Relaxed structures: C2/m Pt3Si(11-1) on P4/mmm TiAl(101)

1 cell of Pt3Si(11-1) on 2 of TiAl(101), with [1-10] along [010]; the film is strained by +2.6% and +1.1% in the plane and −1.6% along its normal. The learned potential PET-MAD placed the film on the substrate, for up to three pairs of terminations. DFT then relaxed up to 6 Å on each side of the interface, with the rest of the substrate held and the rest of the film rigid, and the same atoms of each slab alone.

The interface (10 Al, 18 Pt, 6 Si and 10 Ti atoms), relaxed in r2SCAN+rVV10:
44
Lattice="-5.6124 0 0 -2.8062 -4.9365 0 0 0 35.84" pbc="T T F"
Al -7.017 -3.885 6.634
Al -4.211 -3.885 6.634
Ti -5.614 -1.431 6.756
Ti -2.808 -1.431 6.756
Ti -5.614 -4.78 9.036
Ti -2.807 -4.78 9.036
Al -4.208 -2.311 9.012
Al -1.402 -2.311 9.012
Ti -5.612 -3.19 11.325
Ti -2.806 -3.19 11.325
Al -4.209 -0.722 11.325
Al -1.403 -0.722 11.325
Ti -5.612 -1.622 13.598
Ti -2.814 -1.589 13.639
Al -7.031 -4.079 13.651
Al -4.2 -4.075 13.654
Ti -5.594 -4.86 15.945
Al -1.505 -2.469 15.856
Al -4.154 -2.441 15.904
Ti -5.629 -0.108 15.963
Pt -5.712 -2.768 17.791
Pt -2.95 -3.423 18.063
Si -1.418 -0.729 18.181
Pt -3.871 -0.645 18.288
Si -7.122 -3.713 20.033
Pt -4.783 -4.243 20.052
Pt -5.916 -1.573 20.223
Pt -3.152 -1.958 20.713
Pt -2.612 -4.481 21.975
Pt -5.513 -4.838 22.582
Si -4.287 -2.714 22.63
Pt -6.663 -2.217 22.767
Pt -4.564 -1.013 24.321
Pt -2.917 -3.342 24.541
Si -1.326 -0.518 24.461
Pt -5.801 -3.629 25.136
Pt -2.56 -1.233 26.301
Pt -5.433 -1.482 26.819
Si -6.993 -4.306 27.06
Pt -3.757 -3.758 27.147
Pt -1.651 -2.581 28.739
Pt -5.589 -4.887 28.889
Si -4.005 -2.099 28.855
Pt -5.546 -0.405 29.245

The strained slab of C2/m Pt3Si(11-1) alone (18 Pt and 6 Si atoms), relaxed in r2SCAN+rVV10:
24
Lattice="-5.6124 0 0 -2.8062 -4.9365 0 0 0 25.6" pbc="T T F"
Pt -6.018 -2.764 7.113
Pt -3.093 -3.486 7.349
Si -1.457 -0.674 7.403
Pt -3.888 -0.686 7.613
Si -7.19 -3.737 9.157
Pt -4.839 -4.2 9.325
Pt -5.922 -1.555 9.472
Pt -3.16 -1.935 9.99
Pt -2.624 -4.459 11.188
Pt -5.557 -4.803 11.832
Si -4.338 -2.691 11.862
Pt -6.713 -2.194 11.999
Pt -4.614 -0.989 13.553
Si -1.376 -0.495 13.693
Pt -2.967 -3.318 13.773
Pt -5.851 -3.605 14.369
Pt -2.61 -1.21 15.534
Pt -5.483 -1.458 16.052
Si -7.043 -4.282 16.293
Pt -3.807 -3.735 16.38
Pt -1.701 -2.558 17.971
Pt -5.639 -4.863 18.121
Si -4.055 -2.076 18.087
Pt -5.596 -0.381 18.478

The interface (10 Al, 18 Pt, 6 Si and 10 Ti atoms), relaxed in r2SCAN+rVV10:
44
Lattice="-5.6124 0 0 -2.8062 -4.9365 0 0 0 35.84" pbc="T T F"
Al -7.017 -3.885 6.65
Al -4.211 -3.885 6.65
Ti -5.614 -1.431 6.771
Ti -2.808 -1.431 6.771
Al -4.208 -2.311 9.027
Al -1.402 -2.311 9.027
Ti -5.614 -4.78 9.051
Ti -2.807 -4.78 9.051
Ti -5.612 -3.19 11.34
Ti -2.806 -3.19 11.34
Al -4.209 -0.722 11.34
Al -1.403 -0.722 11.34
Al -4.216 -4.068 13.648
Al -7.02 -4.073 13.665
Ti -5.634 -1.604 13.653
Ti -2.807 -1.615 13.651
Al -4.207 -2.415 15.838
Ti -5.602 -4.896 15.936
Ti -2.803 -4.891 15.994
Al -1.385 -2.429 15.968
Pt -7.282 -3.828 18.146
Pt -4.519 -3.398 18.122
Si -3.679 -1.145 18.072
Pt -1.322 -1.121 18.074
Pt -4.979 -1.387 20.034
Si -3.373 -4.271 20.196
Pt -2.137 -2.175 20.449
Pt -5.804 -4.342 20.599
Pt -3.929 -3.1 22.267
Si -6.275 -2.546 22.295
Pt -5.055 -0.436 22.518
Pt -2.312 -0.727 22.968
Pt -7.446 -3.286 24.21
Pt -4.686 -3.6 24.793
Si -3.576 -1.481 24.759
Pt -5.951 -0.977 25.058
Pt -6.631 -4.709 26.407
Pt -2.275 -2.136 26.689
Si -3.424 -4.325 26.917
Pt -5.099 -2.48 27.308
Pt -2.118 -0.044 28.693
Pt -4.985 -0.28 28.883
Si -6.487 -3.187 29.04
Pt -3.073 -2.567 29.22

The strained slab of C2/m Pt3Si(11-1) alone (18 Pt and 6 Si atoms), relaxed in r2SCAN+rVV10:
24
Lattice="-5.6124 0 0 -2.8062 -4.9365 0 0 0 25.6" pbc="T T F"
Si -3.674 -1.091 7.23
Pt -1.373 -1.022 7.247
Pt -4.727 -3.243 7.344
Pt -7.501 -3.89 7.424
Si -3.529 -4.199 9.181
Pt -5.063 -1.296 9.235
Pt -2.148 -2.106 9.609
Pt -5.906 -4.338 9.812
Pt -3.888 -3.176 11.383
Si -6.257 -2.54 11.441
Pt -5.013 -0.481 11.738
Pt -2.295 -0.725 12.128
Pt -7.429 -3.284 13.37
Si -3.56 -1.48 13.919
Pt -4.67 -3.598 13.953
Pt -5.934 -0.976 14.218
Pt -6.614 -4.707 15.567
Pt -2.259 -2.134 15.849
Si -3.407 -4.323 16.077
Pt -5.082 -2.478 16.468
Pt -2.101 -0.042 17.853
Pt -4.968 -0.278 18.043
Si -6.47 -3.186 18.2
Pt -3.057 -2.565 18.38
